Relaxed structures from a DFT study of W on an outer site of N in free-standing monolayer WSi2N4

They can include metastable forms and reference structures, such as a clean host or a free molecule. Learned potentials proposed many of the starting structures, and made any amorphous part.

A slab (N143Si72W37, charge +2, net moment 5 μB), relaxed in r2SCAN+rVV10:
252
Lattice="17.354 0 0 -8.677 15.029 0 0 0 23" pbc="T T F"
N 1.446 0.835 7.431
N 4.334 0.836 7.418
N 7.227 0.836 7.407
N 10.123 0.835 7.399
N 13.019 0.836 7.404
N 15.913 0.836 7.421
N 0.002 3.336 7.418
N 2.891 3.336 7.421
N 5.782 3.339 7.405
N 8.676 3.339 7.395
N 11.57 3.339 7.397
N 14.464 3.339 7.405
N -1.445 5.841 7.407
N 1.446 5.84 7.41
N 4.337 5.841 7.405
N 7.23 5.845 7.397
N 10.123 5.845 7.393
N 13.017 5.845 7.395
N 0 8.348 7.402
N 2.892 8.348 7.405
N -2.892 8.35 7.399
N 5.784 8.35 7.399
N 8.677 8.351 7.395
N 11.569 8.351 7.398
N -4.341 10.858 7.405
N -1.448 10.856 7.405
N 1.446 10.855 7.403
N 4.34 10.856 7.402
N 7.233 10.858 7.407
N 10.123 10.858 7.405
N -5.788 13.363 7.421
N -2.897 13.362 7.41
N -0.002 13.36 7.402
N 2.894 13.36 7.405
N 5.789 13.362 7.41
N 8.68 13.363 7.418
Si 0.002 1.67 7.907
Si 2.891 1.669 7.907
Si 5.781 1.671 7.888
Si 8.676 1.67 7.875
Si 11.57 1.67 7.875
Si 14.464 1.671 7.887
Si -1.445 4.172 7.887
Si 1.446 4.172 7.895
Si 4.338 4.173 7.888
Si 7.23 4.174 7.874
Si 10.123 4.175 7.87
Si 13.017 4.175 7.874
Si -2.892 6.679 7.875
Si 0.001 6.678 7.883
Si 2.892 6.677 7.883
Si 5.784 6.679 7.875
Si 8.677 6.68 7.87
Si 11.57 6.68 7.87
Si -4.339 9.186 7.876
Si -1.446 9.184 7.878
Si 1.446 9.184 7.88
Si 4.339 9.185 7.878
Si 7.231 9.185 7.876
Si 10.123 9.186 7.874
Si -5.786 11.692 7.888
Si -2.895 11.691 7.883
Si -0.001 11.69 7.88
Si 2.893 11.69 7.88
Si 5.786 11.691 7.883
Si 8.679 11.692 7.888
Si -7.231 14.196 7.907
Si -4.341 14.197 7.896
Si -1.448 14.195 7.883
Si 1.446 14.195 7.878
Si 4.341 14.196 7.882
Si 7.234 14.196 7.895
N 5.775 1.673 9.631
N 8.679 1.673 9.617
N 11.571 1.666 9.617
N 14.464 1.673 9.63
N -1.443 4.165 9.63
N 1.442 4.17 9.638
N 4.339 4.172 9.631
N 7.232 4.171 9.616
N 10.119 4.176 9.612
N 13.018 4.178 9.616
N -2.896 6.681 9.618
N 0.003 6.681 9.625
N 2.893 6.674 9.625
N 5.78 6.681 9.618
N 8.68 6.683 9.613
N 11.571 6.676 9.613
N -4.336 9.189 9.618
N -1.445 9.181 9.621
N 1.442 9.185 9.623
N 4.341 9.188 9.621
N 7.232 9.182 9.618
N 10.119 9.186 9.616
N -5.788 11.69 9.631
N -2.898 11.692 9.625
N 0.002 11.693 9.623
N 2.894 11.686 9.623
N 5.782 11.692 9.625
N 8.684 11.697 9.631
N -4.342 14.201 9.638
N -1.447 14.191 9.625
N 1.442 14.195 9.621
N 4.343 14.198 9.625
N 7.237 14.194 9.638
N 0.006 1.671 9.652
N 2.89 1.665 9.652
N -7.235 14.199 9.652
W -0.001 0.003 10.902
W 2.89 -0.001 10.903
W 5.788 0.002 10.877
W 8.676 0.003 10.868
W 11.568 -0.001 10.868
W 14.463 0.002 10.877
W -1.445 2.502 10.892
W 1.448 2.504 10.902
W 4.335 2.506 10.892
W 7.232 2.505 10.866
W 10.126 2.507 10.862
W 13.012 2.509 10.866
W -2.893 5.012 10.866
W -0.003 5.012 10.877
W 2.893 5.008 10.877
W 5.79 5.011 10.866
W 8.676 5.012 10.86
W 11.567 5.008 10.86
W -4.341 7.516 10.862
W -1.448 7.513 10.868
W 1.448 7.515 10.872
W 4.337 7.517 10.868
W 7.231 7.512 10.862
W 10.125 7.514 10.861
W -2.89 10.02 10.869
W -0.002 10.021 10.87
W 2.892 10.017 10.87
W 5.787 10.02 10.868
W 8.676 10.019 10.866
W 11.568 10.015 10.867
W -7.229 12.527 10.892
W -4.341 12.525 10.878
W -1.447 12.522 10.872
W 1.448 12.525 10.869
W 4.337 12.526 10.872
W 7.231 12.521 10.877
N 5.794 1.675 12.12
N 8.684 1.676 12.112
N 11.567 1.669 12.112
N 14.444 1.675 12.12
N -1.455 4.181 12.12
N 1.442 4.184 12.128
N 4.351 4.188 12.12
N 7.237 4.174 12.111
N 10.119 4.178 12.108
N 13.013 4.181 12.112
N -2.901 6.683 12.112
N 0 6.686 12.12
N 2.896 6.679 12.12
N 5.785 6.683 12.112
N 8.681 6.682 12.108
N 11.569 6.675 12.108
N -4.336 9.183 12.112
N -1.446 9.181 12.117
N 1.442 9.186 12.118
N 4.342 9.187 12.116
N 7.233 9.176 12.112
N 10.119 9.18 12.112
N -5.78 11.672 12.121
N -2.895 11.687 12.121
N 0.003 11.692 12.118
N 2.893 11.685 12.118
N 5.779 11.687 12.12
N 8.676 11.679 12.121
N -4.329 14.194 12.129
N -1.441 14.191 12.12
N 1.442 14.196 12.116
N 4.337 14.198 12.12
N 7.225 14.187 12.128
N 0.013 1.667 12.167
N 2.882 1.66 12.168
N -7.235 14.208 12.167
Si 10.123 4.177 13.849
Si 8.679 6.679 13.85
Si 11.567 6.678 13.85
Si -0.02 1.682 13.928
Si 2.912 1.682 13.929
Si 5.816 1.675 13.86
Si 8.687 1.672 13.853
Si 11.56 1.672 13.853
Si 14.429 1.675 13.86
Si -1.466 4.2 13.859
Si 1.446 4.191 13.869
Si 4.359 4.201 13.859
Si 7.239 4.179 13.853
Si 13.007 4.18 13.853
Si -2.899 6.687 13.853
Si -0.002 6.687 13.863
Si 2.895 6.686 13.863
Si 5.791 6.687 13.853
Si -4.335 9.176 13.854
Si -1.445 9.185 13.858
Si 1.446 9.187 13.86
Si 4.338 9.186 13.858
Si 7.228 9.175 13.854
Si 10.123 9.175 13.854
Si -5.773 11.659 13.86
Si -2.888 11.684 13.863
Si 0.002 11.689 13.86
Si 2.891 11.688 13.86
Si 5.779 11.684 13.863
Si 8.666 11.66 13.86
Si -7.231 14.171 13.927
Si -4.325 14.187 13.869
Si -1.439 14.193 13.863
Si 1.446 14.194 13.858
Si 4.331 14.194 13.863
Si 7.218 14.186 13.869
N 4.406 0.827 14.346
N 7.255 0.835 14.338
N 10.123 0.834 14.336
N 12.991 0.835 14.341
N 15.841 0.828 14.344
N 5.799 3.348 14.337
N 8.682 3.342 14.333
N 11.564 3.342 14.33
N 14.447 3.348 14.337
N -0.027 3.402 14.346
N 2.919 3.402 14.343
N 7.235 5.848 14.33
N 10.123 5.845 14.33
N 13.011 5.848 14.333
N -1.458 5.866 14.338
N 1.446 5.863 14.345
N 4.35 5.866 14.341
N 8.676 8.344 14.333
N 11.57 8.344 14.33
N -2.892 8.35 14.336
N 0 8.355 14.341
N 2.892 8.355 14.338
N 5.784 8.35 14.336
N -4.326 10.834 14.341
N 7.219 10.834 14.338
N 10.123 10.838 14.338
N -1.441 10.852 14.338
N 1.446 10.855 14.339
N 4.334 10.852 14.341
N -5.745 13.305 14.344
N 8.637 13.305 14.346
N -2.877 13.35 14.345
N 0.005 13.357 14.341
N 2.887 13.357 14.338
N 5.769 13.351 14.345
W 1.445 0.834 15.607

A slab (N143Si72W37, charge +1, net moment 2 μB), relaxed in r2SCAN+rVV10:
252
Lattice="17.354 0 0 -8.677 15.029 0 0 0 23" pbc="T T F"
N 1.446 0.825 7.53
N 4.347 0.825 7.55
N 15.899 0.825 7.55
N -5.778 13.347 7.549
N 8.67 13.347 7.549
N 7.232 0.831 7.576
N 10.123 0.832 7.577
N 13.014 0.831 7.576
N 0.002 3.339 7.566
N 2.891 3.339 7.566
N 5.782 3.336 7.584
N 8.676 3.339 7.582
N 11.571 3.339 7.582
N 14.465 3.336 7.584
N -1.444 5.837 7.592
N 1.446 5.842 7.585
N 4.336 5.837 7.592
N 7.229 5.84 7.585
N 10.123 5.842 7.581
N 13.017 5.84 7.585
N -2.89 8.339 7.584
N 0.001 8.339 7.588
N 2.891 8.339 7.588
N 5.782 8.339 7.584
N 8.676 8.343 7.579
N 11.57 8.343 7.579
N -4.333 10.843 7.57
N -1.443 10.843 7.577
N 1.446 10.843 7.578
N 4.335 10.843 7.577
N 7.226 10.843 7.569
N 10.123 10.846 7.57
N -2.884 13.348 7.563
N 5.777 13.348 7.563
N 0.002 13.351 7.573
N 2.89 13.351 7.573
Si -0.003 1.659 8.014
Si 2.895 1.659 8.014
Si -5.781 11.678 8.049
Si 8.673 11.678 8.049
Si -7.231 14.181 8.017
Si -4.332 14.182 8.037
Si 7.224 14.182 8.037
Si 5.786 1.663 8.058
Si 8.678 1.667 8.063
Si 11.569 1.667 8.063
Si 14.46 1.663 8.058
Si -1.444 4.168 8.069
Si 1.446 4.173 8.054
Si 4.336 4.168 8.069
Si 7.23 4.171 8.07
Si 10.123 4.174 8.066
Si 13.017 4.171 8.07
Si -2.892 6.673 8.074
Si 0 6.673 8.076
Si 2.892 6.673 8.076
Si 5.784 6.673 8.074
Si 8.677 6.676 8.069
Si 11.57 6.676 8.069
Si -4.337 9.176 8.065
Si -1.445 9.176 8.069
Si 1.446 9.176 8.07
Si 4.337 9.176 8.069
Si 7.229 9.176 8.065
Si 10.123 9.177 8.063
Si -2.888 11.679 8.058
Si 0.002 11.681 8.063
Si 2.891 11.681 8.063
Si 5.781 11.679 8.058
Si -1.443 14.187 8.057
Si 1.446 14.189 8.061
Si 4.335 14.187 8.057
N -0.007 1.651 9.75
N 2.899 1.652 9.75
N 5.779 1.668 9.799
N 8.674 1.672 9.8
N 11.572 1.672 9.8
N 14.467 1.668 9.8
N -1.432 4.16 9.813
N 1.446 4.185 9.803
N 4.324 4.16 9.813
N 7.223 4.172 9.809
N 10.123 4.178 9.804
N 13.024 4.171 9.809
N -2.887 6.668 9.812
N 0.003 6.666 9.817
N 2.89 6.666 9.817
N 5.779 6.668 9.812
N 8.675 6.676 9.806
N 11.572 6.676 9.806
N -4.336 9.177 9.802
N -1.444 9.175 9.806
N 1.446 9.175 9.808
N 4.336 9.175 9.806
N 7.228 9.177 9.802
N 10.123 9.179 9.801
N -5.775 11.678 9.786
N -2.889 11.683 9.796
N 0.002 11.683 9.8
N 2.89 11.683 9.8
N 5.781 11.683 9.796
N 8.667 11.678 9.786
N -7.231 14.173 9.753
N -4.325 14.182 9.777
N -1.443 14.19 9.794
N 1.446 14.192 9.797
N 4.335 14.19 9.794
N 7.217 14.181 9.777
W 8.678 -0.001 11.046
W 11.568 -0.001 11.046
W -1.428 2.477 11.049
W 1.446 2.488 10.976
W 4.32 2.477 11.049
W 10.123 2.507 11.047
W -5.782 10.016 11.048
W 8.675 10.016 11.048
W -4.334 12.521 11.044
W -1.444 12.521 11.046
W 1.446 12.522 11.049
W 4.336 12.521 11.046
W 7.226 12.521 11.044
W 10.123 12.509 11.017
W -5.778 15.002 11
W -2.889 15.024 11.042
W 5.781 15.024 11.042
W 8.67 15.002 11
W 7.227 2.501 11.054
W 13.019 2.501 11.054
W -2.884 4.998 11.063
W 0.003 4.999 11.074
W 2.889 4.999 11.074
W 5.776 4.998 11.063
W 8.674 5.008 11.056
W 11.572 5.008 11.056
W -4.336 7.51 11.057
W -1.445 7.508 11.061
W 1.446 7.51 11.063
W 4.337 7.508 11.061
W 7.228 7.51 11.057
W 10.123 7.513 11.055
W -2.891 10.015 11.05
W 0 10.016 11.054
W 2.892 10.016 11.054
W 5.783 10.015 11.05
N -7.231 14.162 12.227
N 0.036 1.607 12.258
N 2.856 1.607 12.259
N 5.769 1.656 12.304
N 8.681 1.672 12.294
N 11.565 1.672 12.294
N 14.477 1.656 12.304
N -1.421 4.142 12.313
N 4.314 4.143 12.313
N 7.225 4.17 12.308
N 10.123 4.176 12.303
N 13.022 4.17 12.308
N -2.889 6.672 12.31
N 0.004 6.674 12.316
N 2.889 6.674 12.316
N 5.782 6.672 12.31
N 8.676 6.68 12.307
N 11.571 6.68 12.307
N -4.338 9.185 12.303
N -1.447 9.183 12.304
N 1.446 9.183 12.308
N 4.34 9.183 12.304
N 7.23 9.185 12.303
N 10.123 9.19 12.301
N -5.787 11.698 12.289
N -2.892 11.689 12.293
N 0 11.688 12.3
N 2.892 11.688 12.3
N 5.784 11.688 12.293
N 8.679 11.697 12.289
N -4.342 14.216 12.294
N -1.445 14.193 12.294
N 1.446 14.195 12.297
N 4.337 14.193 12.294
N 7.234 14.216 12.294
N 1.446 4.145 12.382
W 1.446 1.843 13.609
Si 5.824 1.677 14.036
Si 8.692 1.677 14.028
Si 11.554 1.677 14.028
Si 14.423 1.677 14.037
Si -1.442 4.154 14.034
Si 4.334 4.154 14.034
Si 7.237 4.185 14.045
Si 10.123 4.186 14.039
Si 13.009 4.185 14.045
Si -2.896 6.682 14.046
Si -0.019 6.71 14.049
Si 2.911 6.71 14.049
Si 5.788 6.682 14.046
Si 8.68 6.693 14.044
Si 11.567 6.693 14.044
Si -4.345 9.201 14.039
Si -1.456 9.199 14.039
Si 1.446 9.197 14.043
Si 4.348 9.199 14.039
Si 7.237 9.201 14.039
Si 10.123 9.208 14.038
Si -5.793 11.731 14.029
Si -2.897 11.702 14.029
Si -0.002 11.695 14.036
Si 2.894 11.695 14.036
Si 5.789 11.701 14.029
Si 8.686 11.731 14.029
Si -4.339 14.226 14.039
Si -1.442 14.199 14.032
Si 1.446 14.197 14.034
Si 4.334 14.199 14.032
Si 7.231 14.226 14.039
Si -7.231 14.329 13.968
Si 1.446 4.278 14.167
N 7.264 0.841 14.512
N 10.123 0.838 14.521
N 12.982 0.841 14.512
N 5.787 3.344 14.534
N 8.68 3.346 14.525
N 11.566 3.346 14.525
N 14.46 3.344 14.534
N -1.443 5.832 14.529
N 4.335 5.832 14.528
N 7.234 5.852 14.534
N 10.123 5.855 14.531
N 13.012 5.852 14.534
N -2.897 8.356 14.528
N -0.008 8.37 14.533
N 2.901 8.37 14.533
N 5.789 8.356 14.528
N 8.68 8.365 14.528
N 11.566 8.365 14.528
N -4.349 10.878 14.516
N -1.452 10.865 14.523
N 1.446 10.863 14.527
N 4.345 10.865 14.523
N 7.241 10.878 14.516
N 10.123 10.883 14.518
N -5.801 13.417 14.502
N -2.893 13.367 14.507
N 0.001 13.363 14.522
N 2.891 13.363 14.522
N 5.785 13.367 14.507
N 8.693 13.417 14.502
N 1.446 5.922 14.58
N 4.474 0.824 14.664
N 15.772 0.824 14.665
N 0.018 3.334 14.65
N 2.875 3.334 14.65
Si -0.243 1.614 15.47
Si 3.135 1.614 15.468

A slab (N143Si72W37, charge +1), relaxed in r2SCAN+rVV10:
252
Lattice="17.354 0 0 -8.677 15.029 0 0 0 23" pbc="T T F"
N 1.446 0.831 7.415
N 4.346 0.831 7.434
N 15.899 0.831 7.434
N -0.001 3.347 7.425
N 2.893 3.347 7.425
N 1.446 5.861 7.432
N 7.233 0.836 7.46
N 10.123 0.838 7.462
N 13.013 0.836 7.46
N 5.785 3.34 7.455
N 8.677 3.341 7.462
N 11.569 3.341 7.462
N 14.461 3.34 7.455
N -1.447 5.85 7.451
N 4.339 5.85 7.451
N 7.231 5.845 7.461
N 10.123 5.846 7.463
N 13.015 5.845 7.461
N 8.677 8.35 7.464
N 11.569 8.35 7.464
N -2.894 8.352 7.461
N -0.002 8.36 7.452
N 2.893 8.36 7.452
N 5.786 8.352 7.461
N -4.339 10.855 7.463
N -1.448 10.859 7.462
N 1.446 10.862 7.457
N 4.34 10.859 7.462
N 7.23 10.855 7.463
N 10.123 10.855 7.466
N -5.782 13.357 7.453
N -2.892 13.36 7.464
N -0.001 13.363 7.461
N 2.892 13.363 7.461
N 5.784 13.36 7.463
N 8.674 13.357 7.453
Si -0.004 1.67 7.888
Si 2.896 1.67 7.888
Si 5.787 1.67 7.936
Si 8.678 1.672 7.948
Si 11.568 1.672 7.948
Si 14.459 1.67 7.936
Si -1.447 4.179 7.928
Si 1.446 4.189 7.896
Si 4.339 4.179 7.928
Si 7.232 4.176 7.946
Si 10.123 4.177 7.949
Si 13.014 4.176 7.946
Si -2.894 6.682 7.944
Si -0.002 6.69 7.931
Si 2.894 6.69 7.931
Si 5.786 6.682 7.944
Si -1.448 9.19 7.945
Si 1.446 9.193 7.941
Si 4.34 9.19 7.945
Si -5.784 11.687 7.948
Si -0.001 11.694 7.947
Si 2.892 11.694 7.947
Si 8.675 11.688 7.948
Si -7.231 14.193 7.919
Si -4.337 14.194 7.938
Si -1.445 14.196 7.949
Si 1.446 14.197 7.948
Si 4.337 14.196 7.949
Si 7.229 14.194 7.938
Si 8.677 6.68 7.95
Si 11.568 6.68 7.95
Si -4.34 9.184 7.95
Si 7.232 9.184 7.95
Si 10.123 9.183 7.953
Si -2.893 11.69 7.951
Si 5.785 11.69 7.951
N -0.009 1.666 9.624
N 2.901 1.666 9.625
N 1.446 4.216 9.64
N 5.783 1.665 9.678
N 8.674 1.671 9.685
N 11.572 1.671 9.685
N 14.463 1.665 9.678
N -1.441 4.176 9.668
N 4.333 4.175 9.668
N 7.226 4.172 9.685
N 10.123 4.175 9.686
N 13.019 4.172 9.685
N -2.893 6.678 9.682
N -0.002 6.691 9.67
N 2.893 6.691 9.67
N 5.785 6.678 9.682
N 8.676 6.677 9.688
N 11.57 6.677 9.688
N -4.34 9.184 9.687
N -1.449 9.189 9.682
N 1.446 9.193 9.677
N 4.341 9.189 9.682
N 7.232 9.184 9.687
N 10.123 9.184 9.69
N -5.78 11.691 9.687
N -2.898 11.694 9.689
N -0.002 11.693 9.684
N 2.893 11.693 9.684
N 5.79 11.694 9.689
N 8.672 11.691 9.687
N -7.231 14.193 9.661
N -4.346 14.197 9.683
N -1.45 14.196 9.686
N 1.446 14.196 9.685
N 4.342 14.196 9.686
N 7.238 14.197 9.683
W 1.446 2.53 10.819
W 5.781 0.001 10.936
W 8.676 0.001 10.934
W 11.57 0.001 10.934
W 14.465 0.001 10.936
W -1.439 2.502 10.912
W 4.331 2.502 10.912
W 7.226 2.502 10.936
W 10.123 2.506 10.934
W 13.02 2.502 10.935
W -2.887 5.007 10.93
W 0.004 5.028 10.915
W 2.888 5.028 10.915
W 5.779 5.007 10.93
W 8.674 5.007 10.937
W 11.572 5.007 10.937
W -4.338 7.512 10.937
W -1.447 7.519 10.928
W 1.446 7.525 10.923
W 4.339 7.519 10.928
W 7.229 7.512 10.937
W 10.123 7.512 10.939
W -5.784 10.019 10.939
W -2.895 10.021 10.935
W -0.001 10.024 10.931
W 2.893 10.024 10.931
W 5.786 10.021 10.935
W 8.676 10.019 10.939
W -4.34 12.532 10.944
W -1.448 12.526 10.935
W 1.446 12.527 10.934
W 4.34 12.526 10.935
W 7.232 12.532 10.944
W 10.123 12.518 10.924
W -8.668 15.027 10.917
W -5.794 15.027 10.917
N 0.011 1.723 12.124
N 2.88 1.723 12.124
N 5.76 1.664 12.182
N 8.676 1.671 12.181
N 11.57 1.671 12.181
N 14.485 1.664 12.182
N -1.418 4.162 12.164
N 1.446 4.209 12.178
N 4.31 4.162 12.164
N 7.219 4.17 12.185
N 10.123 4.172 12.186
N 13.026 4.17 12.185
N -2.886 6.672 12.182
N 0.002 6.684 12.173
N 2.89 6.684 12.173
N 5.778 6.672 12.182
N 8.674 6.675 12.188
N 11.572 6.675 12.188
N -4.337 9.182 12.188
N -1.447 9.185 12.181
N 1.446 9.187 12.18
N 4.339 9.185 12.181
N 7.229 9.182 12.188
N 10.123 9.183 12.189
N -5.789 11.694 12.189
N -2.895 11.692 12.184
N -0.001 11.691 12.184
N 2.893 11.691 12.184
N 5.787 11.692 12.184
N 8.681 11.694 12.189
N -7.231 14.159 12.174
N -4.355 14.228 12.199
N -1.45 14.196 12.182
N 1.446 14.196 12.184
N 4.342 14.196 12.182
N 7.247 14.228 12.199
W 1.445 1.624 13.382
Si 5.763 1.66 13.924
Si 8.675 1.669 13.918
Si 11.57 1.669 13.918
Si 14.483 1.66 13.924
Si -1.416 4.122 13.888
Si 4.308 4.122 13.887
Si 1.446 4.199 13.95
Si 7.221 4.169 13.923
Si 10.123 4.173 13.924
Si 13.025 4.169 13.923
Si -2.882 6.66 13.919
Si -0.004 6.681 13.909
Si 2.896 6.681 13.909
Si 5.773 6.66 13.919
Si 8.674 6.674 13.926
Si 11.572 6.674 13.926
Si -4.336 9.176 13.925
Si -1.449 9.184 13.918
Si 1.446 9.184 13.917
Si 4.34 9.184 13.918
Si 7.227 9.176 13.925
Si 10.123 9.18 13.927
Si -5.785 11.689 13.93
Si -2.897 11.694 13.922
Si -0.002 11.69 13.921
Si 2.894 11.69 13.921
Si 5.789 11.694 13.922
Si 8.677 11.689 13.93
Si -7.231 14.221 13.941
Si -1.453 14.196 13.923
Si 1.446 14.195 13.921
Si 4.345 14.196 13.922
Si -4.359 14.23 13.957
Si 7.25 14.23 13.957
N 7.23 0.84 14.396
N 10.123 0.837 14.404
N 13.016 0.84 14.396
N 5.763 3.332 14.403
N 8.671 3.339 14.407
N 11.574 3.339 14.407
N 14.482 3.332 14.403
N -1.427 5.803 14.389
N 4.319 5.803 14.389
N 7.223 5.836 14.41
N 10.123 5.841 14.412
N 13.022 5.836 14.41
N 1.446 5.86 14.409
N -2.886 8.334 14.406
N -0.002 8.346 14.402
N 2.894 8.346 14.402
N 5.778 8.334 14.406
N 8.675 8.344 14.412
N 11.571 8.344 14.412
N -4.339 10.849 14.408
N 7.23 10.849 14.408
N -1.45 10.854 14.405
N 1.446 10.853 14.406
N 4.342 10.854 14.405
N 10.123 10.852 14.413
N -5.788 13.359 14.427
N -2.902 13.363 14.401
N -0.003 13.361 14.406
N 2.895 13.361 14.406
N 5.794 13.363 14.401
N 8.68 13.359 14.427
N 4.364 0.841 14.536
N 15.882 0.842 14.536
N 0.052 3.258 14.45
N 2.84 3.258 14.45
Si -0.214 1.711 15.585
Si 3.105 1.711 15.585

A slab (N143Si72W37, charge +1, net moment 4 μB), relaxed in r2SCAN+rVV10:
252
Lattice="17.354 0 0 -8.677 15.029 0 0 0 23" pbc="T T F"
N 1.446 0.835 7.436
N 4.334 0.836 7.425
N 7.227 0.836 7.412
N 10.123 0.835 7.406
N 13.019 0.836 7.412
N 15.912 0.836 7.425
N 0.001 3.336 7.425
N 2.891 3.336 7.425
N 5.782 3.339 7.412
N 8.676 3.339 7.403
N 11.57 3.339 7.403
N 14.464 3.339 7.412
N -1.445 5.842 7.412
N 1.446 5.84 7.417
N 4.337 5.842 7.412
N 7.229 5.845 7.403
N 10.123 5.845 7.4
N 13.017 5.845 7.403
N 0 8.348 7.411
N 2.892 8.348 7.411
N -2.892 8.35 7.406
N 5.784 8.35 7.406
N 8.677 8.351 7.403
N 11.569 8.351 7.403
N -4.341 10.858 7.412
N -1.448 10.856 7.411
N 1.446 10.855 7.411
N 4.34 10.856 7.411
N 7.233 10.858 7.412
N 10.123 10.858 7.411
N -5.788 13.363 7.425
N -2.897 13.362 7.417
N -0.002 13.36 7.411
N 2.894 13.36 7.411
N 5.789 13.362 7.417
N 8.68 13.363 7.425
Si 0.001 1.67 7.92
Si 2.891 1.67 7.92
Si 5.782 1.671 7.902
Si 8.676 1.67 7.891
Si 11.57 1.67 7.891
Si 14.464 1.671 7.902
Si -1.445 4.173 7.902
Si 1.446 4.172 7.909
Si 4.337 4.173 7.902
Si 7.23 4.175 7.889
Si 10.123 4.175 7.886
Si 13.016 4.175 7.889
Si -2.892 6.679 7.891
Si 0 6.678 7.898
Si 2.892 6.678 7.898
Si 5.784 6.679 7.891
Si 8.677 6.68 7.886
Si 11.57 6.68 7.886
Si -4.339 9.186 7.891
Si -1.446 9.185 7.894
Si 1.446 9.184 7.895
Si 4.338 9.185 7.894
Si 7.231 9.186 7.89
Si 10.123 9.186 7.889
Si -5.786 11.692 7.902
Si -2.894 11.691 7.898
Si -0.001 11.69 7.896
Si 2.893 11.69 7.895
Si 5.786 11.691 7.897
Si 8.678 11.692 7.902
Si -7.231 14.196 7.92
Si -4.341 14.196 7.909
Si -1.448 14.195 7.898
Si 1.446 14.195 7.894
Si 4.34 14.195 7.898
Si 7.234 14.196 7.909
N 5.779 1.672 9.64
N 8.676 1.67 9.629
N 11.57 1.67 9.628
N 14.467 1.672 9.64
N -1.445 4.169 9.64
N 1.446 4.169 9.647
N 4.337 4.169 9.64
N 7.231 4.175 9.627
N 10.123 4.175 9.624
N 13.016 4.175 9.627
N -2.892 6.68 9.628
N 0 6.678 9.636
N 2.892 6.678 9.636
N 5.784 6.68 9.628
N 8.677 6.68 9.624
N 11.569 6.68 9.624
N -4.338 9.186 9.628
N -1.446 9.185 9.632
N 1.446 9.184 9.634
N 4.338 9.185 9.632
N 7.23 9.185 9.628
N 10.123 9.185 9.627
N -5.789 11.694 9.64
N -2.894 11.691 9.636
N -0.001 11.69 9.634
N 2.893 11.69 9.634
N 5.786 11.691 9.636
N 8.681 11.693 9.64
N -4.344 14.197 9.648
N -1.448 14.195 9.636
N 1.446 14.194 9.632
N 4.34 14.195 9.636
N 7.236 14.197 9.647
N 0.003 1.668 9.661
N 2.889 1.669 9.661
N -7.231 14.198 9.66
W 0.001 0.001 10.91
W 2.891 0.001 10.91
W 5.785 0.002 10.887
W 8.677 0.001 10.879
W 11.569 0.001 10.879
W 14.461 0.001 10.887
W -1.445 2.505 10.9
W 1.446 2.504 10.91
W 4.337 2.505 10.901
W 7.233 2.507 10.877
W 10.123 2.506 10.873
W 13.013 2.507 10.877
W -0.001 5.01 10.887
W 2.894 5.01 10.887
W 5.787 5.011 10.877
W 8.678 5.011 10.871
W 11.568 5.011 10.871
W 14.459 5.011 10.877
W -4.34 7.514 10.873
W -1.447 7.515 10.879
W 1.446 7.515 10.882
W 4.339 7.515 10.879
W 7.232 7.514 10.873
W 10.123 7.514 10.871
W -2.893 10.019 10.879
W 0 10.02 10.88
W 2.892 10.02 10.88
W 5.785 10.019 10.879
W 8.677 10.017 10.877
W 11.569 10.017 10.877
W -7.231 12.526 10.9
W -4.339 12.523 10.887
W -1.446 12.525 10.883
W 1.446 12.525 10.88
W 4.338 12.525 10.882
W 7.231 12.523 10.887
N 5.797 1.674 12.13
N 8.681 1.673 12.122
N 11.565 1.673 12.122
N 14.449 1.674 12.13
N -1.456 4.184 12.13
N 1.446 4.183 12.138
N 4.348 4.184 12.13
N 7.236 4.178 12.122
N 10.123 4.177 12.119
N 13.01 4.178 12.122
N -2.897 6.682 12.122
N -0.002 6.683 12.13
N 2.894 6.683 12.13
N 5.789 6.682 12.122
N 8.678 6.679 12.119
N 11.568 6.679 12.119
N -4.339 9.18 12.122
N -1.447 9.184 12.127
N 1.446 9.185 12.129
N 4.339 9.184 12.127
N 7.231 9.18 12.122
N 10.123 9.179 12.122
N -5.782 11.677 12.13
N -2.891 11.686 12.13
N 0 11.689 12.129
N 2.892 11.689 12.129
N 5.783 11.686 12.13
N 8.674 11.676 12.13
N -4.332 14.191 12.138
N -1.443 14.195 12.13
N 1.446 14.195 12.127
N 4.335 14.195 12.13
N 7.224 14.19 12.137
N 0.011 1.664 12.173
N 2.881 1.664 12.174
N -7.231 14.207 12.173
Si -0.023 1.684 13.927
Si 2.915 1.683 13.928
Si 5.816 1.675 13.866
Si 8.686 1.672 13.86
Si 11.56 1.672 13.86
Si 14.429 1.675 13.866
Si -1.467 4.2 13.865
Si 1.446 4.191 13.874
Si 4.359 4.2 13.865
Si 7.239 4.18 13.86
Si 10.123 4.177 13.856
Si 13.007 4.18 13.86
Si -2.899 6.687 13.86
Si -0.003 6.687 13.869
Si 2.895 6.687 13.869
Si 5.791 6.687 13.86
Si 8.679 6.679 13.856
Si 11.567 6.679 13.856
Si -4.335 9.176 13.86
Si -1.445 9.185 13.865
Si 1.446 9.187 13.866
Si 4.338 9.185 13.865
Si 7.228 9.175 13.86
Si 10.123 9.175 13.86
Si -5.773 11.659 13.866
Si -2.888 11.684 13.869
Si 0.002 11.689 13.867
Si 2.89 11.689 13.867
Si 5.78 11.684 13.869
Si 8.665 11.659 13.865
Si -7.231 14.168 13.926
Si -4.325 14.187 13.874
Si -1.439 14.193 13.869
Si 1.446 14.194 13.865
Si 4.331 14.193 13.869
Si 7.217 14.187 13.874
N 10.123 0.835 14.35
N 8.682 3.342 14.346
N 11.564 3.342 14.346
N 7.235 5.848 14.346
N 10.123 5.845 14.344
N 13.011 5.848 14.346
N 8.676 8.344 14.346
N 11.57 8.344 14.346
N -2.892 8.35 14.35
N 5.784 8.35 14.35
N 4.405 0.827 14.358
N 7.255 0.835 14.354
N 12.991 0.835 14.354
N 15.841 0.828 14.358
N 5.799 3.348 14.351
N 14.447 3.348 14.351
N -0.027 3.402 14.357
N 2.919 3.402 14.357
N -1.458 5.866 14.354
N 1.446 5.863 14.358
N 4.35 5.866 14.353
N 0 8.355 14.354
N 2.892 8.355 14.354
N -4.327 10.834 14.354
N 7.219 10.834 14.353
N 10.123 10.838 14.351
N -1.442 10.852 14.354
N 1.446 10.855 14.354
N 4.334 10.852 14.354
N -5.745 13.306 14.358
N 8.637 13.306 14.357
N -2.877 13.35 14.358
N 0.005 13.357 14.354
N 2.887 13.357 14.354
N 5.769 13.351 14.358
W 1.445 0.833 15.6
